Relaxed structures from a DFT study of Zr on Rh's site at the 1/2⟨110⟩ edge dislocation in Rh (Fm-3m)

They can include metastable forms and reference structures, such as a clean host or a free molecule. Learned potentials proposed many of the starting structures, and made any amorphous part.

The defect in the dipole's cell (Rh743Zr), relaxed in PBEsol with the first 502 atoms held:
744
Lattice="41.6992 0 0 0.0692 26.1953 2.3156 0 0 9.2623" pbc="T T T"
Rh 16.78 1.034 0.742
Rh 36.153 1.019 0.745
Rh 14 1.176 0.719
Rh 11.214 1.309 0.691
Rh 22.491 7.32 0.716
Rh 25.157 7.276 0.715
Rh 27.825 7.275 0.715
Rh 30.493 7.317 0.715
Rh 19.832 7.403 0.717
Rh 33.156 7.396 0.716
Rh 17.188 7.516 0.725
Rh 35.806 7.503 0.72
Rh 38.43 7.634 0.739
Rh 25.084 0.738 0.801
Rh 27.861 0.737 0.801
Rh 22.314 0.795 0.788
Rh 30.628 0.792 0.788
Rh 19.55 0.901 0.766
Rh 33.389 0.894 0.767
Rh 14.578 7.658 0.751
Rh 12.017 7.824 0.811
Rh 41.007 7.792 0.788
Rh 1.848 7.905 0.868
Rh 4.384 7.889 0.949
Rh 9.481 7.899 0.9
Rh 6.939 7.875 0.963
Rh 7.033 3.547 1.344
Rh 12.718 3.399 1.441
Rh 1.308 3.503 1.411
Rh 9.903 3.521 1.391
Rh 4.162 3.551 1.354
Rh 23.942 16.073 1.432
Rh 26.51 16.068 1.42
Rh 29.078 16.066 1.433
Rh 23.738 2.932 1.529
Rh 26.478 2.904 1.532
Rh 29.216 2.93 1.529
Rh 20.998 3.008 1.517
Rh 31.953 3.004 1.519
Rh 18.252 3.119 1.499
Rh 34.696 3.109 1.502
Rh 37.447 3.234 1.481
Rh 15.493 3.253 1.474
Rh 40.213 3.371 1.452
Rh 21.224 9.548 1.485
Rh 23.859 9.484 1.477
Rh 26.498 9.463 1.474
Rh 29.138 9.481 1.477
Rh 31.776 9.541 1.483
Rh 18.597 9.649 1.496
Rh 34.407 9.638 1.492
Rh 15.987 9.783 1.515
Rh 37.022 9.764 1.509
Rh 13.395 9.936 1.548
Rh 21.361 16.123 1.467
Rh 31.661 16.115 1.47
Rh 34.248 16.243 1.51
Rh 18.775 16.253 1.508
Rh 16.181 16.405 1.539
Rh 10.809 10.058 1.59
Rh 13.569 16.535 1.557
Rh 5.607 5.671 1.94
Rh 2.731 5.662 2.002
Rh 8.459 5.662 1.965
Rh 11.401 5.601 2.108
Rh 25.235 18.293 2.093
Rh 27.79 18.286 2.097
Rh 16.992 5.339 2.244
Rh 35.967 5.327 2.25
Rh 14.24 5.472 2.208
Rh 38.702 5.452 2.223
Rh 41.498 5.583 2.156
Rh 22.575 11.704 2.241
Rh 25.194 11.664 2.229
Rh 27.812 11.662 2.229
Rh 30.432 11.698 2.241
Rh 22.695 18.273 2.163
Rh 30.329 18.262 2.172
Rh 20.159 18.365 2.249
Rh 22.426 5.138 2.272
Rh 25.132 5.09 2.277
Rh 27.836 5.09 2.277
Rh 30.541 5.136 2.273
Rh 19.714 5.225 2.262
Rh 33.25 5.219 2.264
Rh 19.958 11.789 2.258
Rh 33.052 11.78 2.257
Rh 17.351 11.916 2.278
Rh 35.662 11.901 2.276
Rh 14.754 12.065 2.305
Rh 12.157 12.201 2.336
Rh 32.866 18.359 2.256
Rh 17.592 18.531 2.305
Rh 14.976 18.669 2.328
Rh 18.145 25.012 2.33
Rh 34.92 25 2.33
Rh 15.367 25.154 2.306
Rh 12.598 25.284 2.283
Rh 23.721 24.787 2.385
Rh 26.539 24.764 2.396
Rh 29.353 24.784 2.384
Rh 20.931 24.876 2.357
Rh 32.139 24.871 2.355
Rh 15.391 1.105 3.046
Rh 37.538 1.086 3.05
Rh 12.607 1.247 3.021
Rh 9.82 1.358 2.991
Rh 23.824 7.293 3.031
Rh 26.491 7.27 3.03
Rh 29.16 7.291 3.031
Rh 21.16 7.357 3.032
Rh 31.826 7.352 3.031
Rh 34.484 7.447 3.033
Rh 18.507 7.456 3.035
Rh 15.878 7.583 3.05
Rh 37.122 7.566 3.042
Rh 21.312 13.932 3.018
Rh 23.912 13.874 2.99
Rh 26.507 13.86 2.98
Rh 29.102 13.869 2.991
Rh 31.704 13.924 3.019
Rh 34.305 14.039 3.05
Rh 26.473 0.73 3.118
Rh 20.932 0.843 3.093
Rh 23.698 0.76 3.112
Rh 29.246 0.758 3.112
Rh 32.009 0.839 3.093
Rh 18.166 0.966 3.069
Rh 34.77 0.955 3.071
Rh 13.291 7.742 3.093
Rh 39.725 7.71 3.074
Rh 0.58 7.864 3.14
Rh 18.713 14.05 3.051
Rh 16.117 14.2 3.079
Rh 13.514 14.338 3.102
Rh 16.527 20.783 3.133
Rh 13.798 20.905 3.111
Rh 3.115 7.908 3.229
Rh 10.748 7.88 3.169
Rh 19.302 20.645 3.183
Rh 33.753 20.635 3.176
Rh 5.66 7.875 3.282
Rh 8.213 7.888 3.255
Rh 22.202 20.537 3.324
Rh 30.872 20.53 3.307
Rh 25.11 20.503 3.421
Rh 27.954 20.499 3.417
Rh 2.727 3.541 3.696
Rh 5.598 3.55 3.658
Rh 8.47 3.543 3.677
Rh 11.318 3.47 3.736
Rh 25.227 16.07 3.738
Rh 27.792 16.065 3.739
Rh 25.108 2.911 3.847
Rh 27.847 2.91 3.847
Rh 22.369 2.965 3.84
Rh 30.584 2.962 3.841
Rh 19.627 3.06 3.824
Rh 33.324 3.054 3.827
Rh 16.875 3.184 3.803
Rh 36.07 3.17 3.808
Rh 14.108 3.325 3.774
Rh 38.828 3.302 3.783
Rh 41.604 3.441 3.75
Rh 22.541 9.511 3.796
Rh 25.179 9.468 3.791
Rh 27.818 9.467 3.79
Rh 30.457 9.506 3.795
Rh 19.909 9.594 3.805
Rh 33.093 9.586 3.803
Rh 17.29 9.713 3.82
Rh 35.717 9.698 3.815
Rh 38.323 9.835 3.837
Rh 14.689 9.859 3.846
Rh 22.653 16.088 3.763
Rh 30.368 16.08 3.765
Rh 20.069 16.18 3.804
Rh 32.954 16.171 3.806
Rh 17.48 16.331 3.841
Rh 12.102 10.006 3.884
Rh 9.517 10.087 3.924
Rh 14.877 16.474 3.865
Rh 20.824 22.717 3.941
Rh 32.239 22.713 3.938
Rh 18.038 22.864 3.904
Rh 15.274 23.003 3.876
Rh 23.664 22.631 3.999
Rh 26.537 22.621 4.026
Rh 29.408 22.625 3.994
Rh 9.921 5.642 4.338
Rh 4.181 5.672 4.271
Rh 7.027 5.668 4.258
Rh 1.252 5.631 4.398
Rh 23.962 18.278 4.437
Rh 26.513 18.297 4.4
Rh 29.061 18.266 4.444
Rh 15.623 5.404 4.545
Rh 12.839 5.542 4.488
Rh 40.089 5.519 4.515
Rh 26.503 11.659 4.543
Rh 21.428 18.301 4.524
Rh 31.596 18.293 4.532
Rh 23.779 5.109 4.591
Rh 26.484 5.084 4.593
Rh 29.188 5.107 4.591
Rh 21.071 5.178 4.583
Rh 31.895 5.173 4.585
Rh 18.355 5.279 4.57
Rh 34.607 5.27 4.573
Rh 37.33 5.388 4.554
Rh 21.266 11.741 4.565
Rh 23.885 11.679 4.55
Rh 29.122 11.675 4.55
Rh 31.743 11.733 4.564
Rh 18.653 11.848 4.583
Rh 34.359 11.836 4.581
Rh 16.052 11.989 4.606
Rh 13.456 12.138 4.636
Rh 18.882 18.449 4.597
Rh 16.289 18.604 4.635
Rh 16.755 25.083 4.633
Rh 13.981 25.221 4.61
Rh 22.324 24.823 4.688
Rh 25.126 24.769 4.709
Rh 27.951 24.767 4.708
Rh 30.748 24.82 4.686
Rh 19.538 24.941 4.658
Rh 33.53 24.933 4.658
Rh 11.214 1.309 5.322
Rh 22.491 7.32 5.347
Rh 25.157 7.276 5.346
Rh 27.825 7.275 5.346
Rh 30.493 7.317 5.347
Rh 19.832 7.403 5.348
Rh 33.156 7.396 5.347
Rh 22.613 13.896 5.318
Rh 25.21 13.864 5.298
Rh 27.803 13.86 5.298
Rh 30.403 13.889 5.319
Rh 20.012 13.984 5.35
Rh 25.084 0.738 5.432
Rh 27.861 0.737 5.432
Rh 22.314 0.795 5.419
Rh 30.628 0.792 5.419
Rh 19.55 0.901 5.397
Rh 33.389 0.894 5.398
Rh 16.78 1.034 5.373
Rh 36.153 1.019 5.376
Rh 14 1.176 5.35
Rh 17.188 7.516 5.356
Rh 35.806 7.503 5.351
Rh 38.43 7.634 5.37
Rh 14.578 7.658 5.382
Rh 12.017 7.824 5.443
Rh 41.007 7.792 5.419
Rh 33.005 13.975 5.351
Rh 17.415 14.124 5.381
Rh 14.817 14.272 5.407
Rh 15.16 20.847 5.436
Rh 1.848 7.905 5.5
Rh 9.481 7.899 5.531
Rh 32.336 20.574 5.542
Rh 17.906 20.715 5.468
Rh 4.384 7.889 5.58
Rh 6.939 7.875 5.594
Rh 20.728 20.582 5.555
Rh 23.672 20.511 5.707
Rh 26.531 20.5 5.743
Rh 29.397 20.505 5.696
Rh 1.308 3.503 6.042
Rh 7.033 3.547 5.975
Rh 9.903 3.521 6.022
Rh 4.162 3.551 5.985
Rh 20.998 3.008 6.148
Rh 18.252 3.119 6.13
Rh 34.696 3.109 6.133
Rh 37.447 3.234 6.112
Rh 15.493 3.252 6.105
Rh 12.718 3.399 6.072
Rh 40.213 3.371 6.083
Rh 21.224 9.548 6.116
Rh 23.859 9.484 6.108
Rh 26.498 9.463 6.105
Rh 29.138 9.481 6.108
Rh 31.776 9.541 6.114
Rh 18.597 9.649 6.127
Rh 34.407 9.638 6.123
Rh 15.987 9.783 6.147
Rh 37.022 9.764 6.14
Rh 21.361 16.123 6.098
Rh 23.942 16.073 6.063
Rh 26.51 16.068 6.051
Rh 29.078 16.066 6.064
Rh 31.661 16.115 6.101
Rh 34.248 16.243 6.141
Rh 18.775 16.253 6.139
Rh 23.738 2.932 6.16
Rh 26.478 2.904 6.163
Rh 29.216 2.93 6.161
Rh 31.953 3.004 6.15
Rh 13.395 9.936 6.179
Rh 10.809 10.058 6.221
Rh 16.181 16.405 6.17
Rh 13.569 16.535 6.188
Rh 19.427 22.79 6.237
Rh 33.633 22.782 6.235
Rh 16.654 22.935 6.205
Rh 13.897 23.066 6.181
Rh 25.101 22.624 6.336
Rh 27.972 22.62 6.333
Rh 22.235 22.659 6.284
Rh 30.832 22.655 6.279
Rh 2.731 5.662 6.633
Rh 5.607 5.671 6.571
Rh 8.459 5.662 6.597
Rh 11.401 5.601 6.739
Rh 25.235 18.293 6.724
Rh 27.79 18.286 6.728
Rh 14.24 5.472 6.839
Rh 41.498 5.583 6.787
Rh 22.695 18.273 6.794
Rh 30.329 18.262 6.803
Rh 22.426 5.138 6.903
Rh 25.132 5.09 6.908
Rh 27.836 5.09 6.908
Rh 30.541 5.136 6.904
Rh 19.714 5.225 6.893
Rh 33.25 5.219 6.895
Rh 16.992 5.339 6.875
Rh 35.967 5.327 6.881
Rh 38.702 5.452 6.854
Rh 22.575 11.704 6.872
Rh 25.194 11.664 6.86
Rh 27.812 11.662 6.861
Rh 30.432 11.698 6.872
Rh 19.958 11.789 6.889
Rh 33.052 11.78 6.888
Rh 17.351 11.916 6.909
Rh 35.662 11.901 6.907
Rh 14.754 12.065 6.936
Rh 20.159 18.365 6.88
Rh 32.866 18.359 6.887
Rh 17.592 18.531 6.936
Rh 15.367 25.154 6.937
Rh 12.598 25.284 6.914
Rh 12.157 12.201 6.967
Rh 14.976 18.669 6.959
Rh 23.721 24.787 7.016
Rh 26.539 24.764 7.027
Rh 29.353 24.784 7.015
Rh 20.931 24.876 6.988
Rh 32.139 24.871 6.986
Rh 18.145 25.012 6.961
Rh 34.92 25 6.961
Rh 9.82 1.358 7.622
Rh 21.312 13.932 7.649
Rh 23.912 13.874 7.621
Rh 26.507 13.86 7.611
Rh 29.102 13.869 7.622
Rh 31.704 13.924 7.65
Rh 26.473 0.73 7.749
Rh 20.932 0.843 7.724
Rh 23.698 0.76 7.743
Rh 29.246 0.758 7.742
Rh 32.009 0.839 7.724
Rh 18.166 0.966 7.7
Rh 34.77 0.955 7.702
Rh 15.391 1.105 7.677
Rh 37.538 1.086 7.681
Rh 12.607 1.247 7.652
Rh 23.824 7.293 7.662
Rh 26.491 7.27 7.661
Rh 29.16 7.291 7.662
Rh 21.16 7.357 7.663
Rh 31.826 7.352 7.662
Rh 34.484 7.447 7.663
Rh 18.507 7.456 7.666
Rh 15.878 7.583 7.681
Rh 37.122 7.566 7.673
Rh 13.291 7.742 7.723
Rh 39.725 7.71 7.705
Rh 34.305 14.039 7.682
Rh 18.713 14.05 7.682
Rh 16.117 14.2 7.711
Rh 13.514 14.338 7.733
Rh 13.798 20.905 7.742
Rh 0.58 7.864 7.771
Rh 10.748 7.88 7.8
Rh 19.302 20.645 7.814
Rh 33.753 20.635 7.808
Rh 16.527 20.783 7.764
Rh 3.115 7.909 7.86
Rh 5.66 7.875 7.913
Rh 8.213 7.888 7.885
Rh 30.872 20.53 7.938
Rh 22.202 20.537 7.955
Rh 27.955 20.499 8.048
Rh 25.11 20.503 8.052
Rh 2.727 3.541 8.327
Rh 5.598 3.55 8.288
Rh 8.47 3.543 8.308
Rh 16.874 3.183 8.434
Rh 36.07 3.17 8.439
Rh 14.108 3.325 8.405
Rh 38.828 3.302 8.414
Rh 41.604 3.441 8.381
Rh 11.318 3.469 8.366
Rh 22.541 9.511 8.427
Rh 25.179 9.468 8.421
Rh 27.818 9.467 8.421
Rh 30.457 9.506 8.426
Rh 19.909 9.594 8.436
Rh 33.093 9.586 8.434
Rh 35.717 9.698 8.446
Rh 22.653 16.088 8.394
Rh 25.227 16.07 8.369
Rh 27.792 16.065 8.37
Rh 30.368 16.08 8.396
Rh 20.069 16.18 8.434
Rh 32.954 16.171 8.437
Rh 25.108 2.911 8.478
Rh 27.847 2.91 8.478
Rh 22.369 2.965 8.471
Rh 30.584 2.962 8.472
Rh 19.627 3.06 8.455
Rh 33.324 3.054 8.457
Rh 17.29 9.713 8.451
Rh 38.323 9.835 8.468
Rh 14.689 9.859 8.477
Rh 12.102 10.006 8.515
Rh 17.48 16.331 8.471
Rh 14.877 16.474 8.496
Rh 18.038 22.864 8.535
Rh 15.274 23.003 8.507
Rh 9.517 10.087 8.555
Rh 23.664 22.631 8.631
Rh 29.408 22.625 8.625
Rh 20.824 22.717 8.572
Rh 32.239 22.713 8.569
Rh 26.537 22.621 8.657
Rh 4.181 5.672 8.902
Rh 7.027 5.668 8.889
Rh 1.251 5.631 9.029
Rh 9.921 5.642 8.969
Rh 26.513 18.297 9.031
Rh 12.839 5.542 9.119
Rh 40.089 5.519 9.145
Rh 23.962 18.278 9.068
Rh 29.061 18.266 9.075
Rh 23.779 5.109 9.221
Rh 26.484 5.084 9.224
Rh 29.188 5.107 9.222
Rh 21.071 5.178 9.214
Rh 31.895 5.173 9.216
Rh 18.355 5.279 9.201
Rh 34.607 5.27 9.204
Rh 15.623 5.404 9.176
Rh 37.33 5.388 9.185
Rh 21.266 11.741 9.196
Rh 23.885 11.679 9.181
Rh 26.503 11.659 9.174
Rh 29.122 11.675 9.181
Rh 31.743 11.733 9.195
Rh 18.653 11.848 9.214
Rh 34.359 11.836 9.212
Rh 16.052 11.989 9.237
Rh 21.428 18.301 9.155
Rh 31.596 18.293 9.163
Rh 18.882 18.449 9.228
Rh 13.981 25.221 9.241
Rh 13.456 12.138 9.266
Rh 16.289 18.604 9.266
Rh 22.324 24.823 9.319
Rh 25.126 24.769 9.34
Rh 27.95 24.767 9.339
Rh 30.748 24.82 9.317
Rh 19.538 24.941 9.289
Rh 33.53 24.933 9.288
Rh 16.755 25.083 9.264
Rh 22.613 13.896 9.949
Rh 25.21 13.864 9.928
Rh 27.803 13.861 9.929
Rh 30.403 13.889 9.95
Rh 20.012 13.984 9.981
Rh 33.005 13.975 9.982
Rh 17.415 14.124 10.012
Rh 14.817 14.272 10.038
Rh 17.906 20.715 10.099
Rh 15.16 20.847 10.066
Rh 20.728 20.582 10.186
Rh 32.336 20.574 10.173
Rh 23.673 20.511 10.338
Rh 29.397 20.505 10.327
Rh 26.531 20.5 10.374
Rh 16.654 22.935 10.836
Rh 13.897 23.066 10.812
Rh 22.235 22.659 10.915
Rh 30.833 22.655 10.91
Rh 19.427 22.79 10.867
Rh 33.633 22.782 10.866
Rh 25.101 22.624 10.966
Rh 27.972 22.619 10.964
Rh 38.924 1.154 0.723
Rh 0.005 1.288 0.699
Rh 2.791 1.382 0.67
Rh 5.602 1.41 0.655
Rh 8.423 1.39 0.663
Rh 39.62 9.911 1.538
Rh 36.841 16.388 1.539
Rh 0.508 10.04 1.577
Rh 3.093 10.101 1.614
Rh 5.664 10.099 1.632
Rh 8.229 10.1 1.623
Rh 39.454 16.517 1.558
Rh 0.382 16.613 1.569
Rh 10.944 16.632 1.567
Rh 3.026 16.689 1.582
Rh 5.672 16.702 1.579
Rh 8.308 16.69 1.575
Rh 4.288 25.437 2.249
Rh 7.064 25.438 2.249
Rh 38.261 12.041 2.299
Rh 40.86 12.178 2.329
Rh 35.434 18.519 2.308
Rh 38.048 18.652 2.327
Rh 1.65 18.845 2.312
Rh 12.334 18.779 2.334
Rh 40.695 18.761 2.335
Rh 4.351 18.894 2.311
Rh 7.012 18.896 2.335
Rh 9.679 18.858 2.332
Rh 37.691 25.136 2.309
Rh 40.457 25.263 2.286
Rh 1.517 25.375 2.264
Rh 9.836 25.386 2.261
Rh 1.766 12.265 2.362
Rh 4.365 12.299 2.385
Rh 6.961 12.305 2.387
Rh 9.558 12.279 2.368
Rh 40.312 1.224 3.028
Rh 1.397 1.342 3
Rh 4.191 1.404 2.976
Rh 7.017 1.407 2.972
Rh 36.901 14.181 3.077
Rh 39.501 14.316 3.098
Rh 0.407 14.396 3.11
Rh 10.902 14.438 3.119
Rh 3.044 14.483 3.134
Rh 5.678 14.48 3.134
Rh 8.287 14.493 3.133
Rh 36.517 20.768 3.131
Rh 39.242 20.886 3.113
Rh 0.265 20.984 3.102
Rh 11.088 21.005 3.098
Rh 2.968 21.089 3.069
Rh 5.667 21.084 3.092
Rh 8.38 21.067 3.094
Rh 35.542 16.317 3.842
Rh 1.565 23.209 3.84
Rh 9.785 23.216 3.842
Rh 4.306 23.266 3.833
Rh 7.045 23.264 3.834
Rh 40.914 9.98 3.872
Rh 1.802 10.081 3.914
Rh 4.38 10.103 3.943
Rh 6.946 10.098 3.947
Rh 38.143 16.453 3.864
Rh 1.691 16.628 3.881
Rh 12.259 16.588 3.878
Rh 40.764 16.568 3.878
Rh 4.361 16.673 3.886
Rh 6.992 16.7 3.892
Rh 9.629 16.664 3.885
Rh 35.017 22.853 3.903
Rh 37.775 22.986 3.878
Rh 12.526 23.125 3.856
Rh 40.525 23.105 3.857
Rh 36.963 11.97 4.603
Rh 39.561 12.113 4.63
Rh 34.145 18.441 4.602
Rh 36.738 18.588 4.638
Rh 13.655 18.728 4.648
Rh 39.344 18.71 4.649
Rh 36.306 25.069 4.634
Rh 39.074 25.202 4.612
Rh 0.137 25.326 4.589
Rh 11.218 25.341 4.586
Rh 2.901 25.409 4.569
Rh 5.676 25.448 4.561
Rh 8.452 25.419 4.567
Rh 0.462 12.228 4.663
Rh 10.857 12.247 4.668
Rh 3.066 12.296 4.692
Rh 5.663 12.303 4.706
Rh 8.258 12.298 4.696
Rh 0.299 18.807 4.651
Rh 11.005 18.823 4.65
Zr 3.001 18.883 4.654
Rh 5.705 18.903 4.652
Rh 8.371 18.883 4.652
Rh 0.004 1.288 5.331
Rh 2.791 1.381 5.303
Rh 5.603 1.41 5.286
Rh 8.421 1.389 5.295
Rh 38.926 1.153 5.355
Rh 35.603 14.109 5.38
Rh 38.203 14.252 5.404
Rh 12.209 14.394 5.426
Rh 40.813 14.377 5.423
Rh 1.732 14.458 5.442
Rh 9.592 14.473 5.443
Rh 37.878 20.831 5.437
Rh 40.595 20.943 5.419
Rh 9.737 21.044 5.411
Rh 12.444 20.959 5.419
Rh 1.593 21.058 5.419
Rh 4.341 21.112 5.413
Rh 7.033 21.088 5.405
Rh 4.355 14.499 5.455
Rh 6.972 14.508 5.454
Rh 35.141 20.703 5.464
Rh 39.62 9.909 6.169
Rh 0.508 10.041 6.209
Rh 3.093 10.1 6.247
Rh 36.842 16.388 6.171
Rh 39.455 16.519 6.187
Rh 0.391 16.623 6.196
Rh 10.943 16.632 6.198
Rh 3.025 16.657 6.225
Rh 5.661 16.712 6.205
Rh 8.307 16.692 6.203
Rh 36.397 22.921 6.205
Rh 39.145 23.05 6.183
Rh 0.171 23.184 6.174
Rh 2.935 23.245 6.15
Rh 8.421 23.249 6.153
Rh 11.155 23.176 6.164
Rh 5.699 23.299 6.157
Rh 5.663 10.1 6.264
Rh 8.23 10.098 6.255
Rh 38.262 12.042 6.93
Rh 35.434 18.519 6.94
Rh 37.689 25.137 6.94
Rh 40.454 25.266 6.919
Rh 1.52 25.376 6.894
Rh 4.285 25.438 6.88
Rh 7.067 25.441 6.88
Rh 9.838 25.388 6.892
Rh 40.861 12.18 6.96
Rh 1.764 12.268 6.993
Rh 4.367 12.302 7.016
Rh 6.96 12.307 7.018
Rh 9.556 12.28 6.999
Rh 38.047 18.653 6.964
Rh 1.649 18.845 6.992
Rh 12.334 18.78 6.966
Rh 40.695 18.765 6.968
Rh 4.352 18.894 6.993
Rh 7.012 18.899 6.969
Rh 9.679 18.858 6.97
Rh 1.397 1.343 7.63
Rh 4.192 1.405 7.606
Rh 7.015 1.405 7.604
Rh 40.314 1.222 7.659
Rh 36.903 14.182 7.708
Rh 39.505 14.317 7.729
Rh 0.423 14.427 7.748
Rh 39.242 20.888 7.741
Rh 0.252 20.993 7.729
Rh 11.088 21.005 7.73
Rh 2.968 21.055 7.714
Rh 5.68 21.094 7.719
Rh 8.38 21.069 7.721
Rh 10.901 14.439 7.75
Rh 3.044 14.462 7.783
Rh 5.663 14.512 7.771
Rh 8.283 14.495 7.765
Rh 36.516 20.768 7.763
Rh 40.914 9.981 8.503
Rh 1.802 10.081 8.545
Rh 35.543 16.317 8.473
Rh 38.145 16.455 8.496
Rh 12.258 16.588 8.509
Rh 40.767 16.571 8.508
Rh 1.705 16.654 8.525
Rh 4.347 16.7 8.531
Rh 6.989 16.703 8.521
Rh 9.627 16.666 8.517
Rh 35.017 22.852 8.534
Rh 37.775 22.986 8.509
Rh 12.525 23.125 8.487
Rh 40.519 23.107 8.493
Rh 1.564 23.202 8.465
Rh 9.786 23.217 8.473
Rh 4.308 23.261 8.457
Rh 7.05 23.267 8.47
Rh 4.38 10.102 8.575
Rh 6.946 10.1 8.577
Rh 36.963 11.97 9.233
Rh 34.142 18.441 9.233
Rh 39.073 25.202 9.246
Rh 0.138 25.322 9.222
Rh 11.218 25.341 9.218
Rh 2.901 25.409 9.201
Rh 5.676 25.443 9.194
Rh 8.453 25.42 9.201
Rh 39.56 12.113 9.259
Rh 0.462 12.233 9.292
Rh 10.857 12.248 9.299
Rh 3.066 12.294 9.323
Rh 5.664 12.309 9.335
Rh 8.258 12.298 9.326
Rh 36.736 18.589 9.269
Rh 13.659 18.728 9.279
Rh 39.364 18.711 9.281
Rh 0.298 18.808 9.283
Rh 11.007 18.823 9.282
Rh 3 18.875 9.283
Rh 5.706 18.902 9.283
Rh 8.351 18.883 9.283
Rh 36.306 25.069 9.266
Rh 35.603 14.11 10.011
Rh 38.202 14.251 10.034
Rh 1.612 21.029 10.033
Rh 9.734 21.042 10.041
Rh 4.322 21.081 10.028
Rh 7.029 21.086 10.039
Rh 12.209 14.394 10.057
Rh 40.809 14.376 10.052
Rh 1.731 14.462 10.079
Rh 4.356 14.504 10.091
Rh 6.976 14.507 10.083
Rh 9.593 14.472 10.073
Rh 35.143 20.702 10.095
Rh 37.881 20.83 10.067
Rh 40.598 20.943 10.054
Rh 12.442 20.958 10.05
Rh 36.399 22.921 10.836
Rh 39.15 23.048 10.815
Rh 0.198 23.157 10.795
Rh 8.417 23.247 10.785
Rh 11.154 23.175 10.794
Rh 2.936 23.263 10.761
Rh 5.673 23.269 10.78
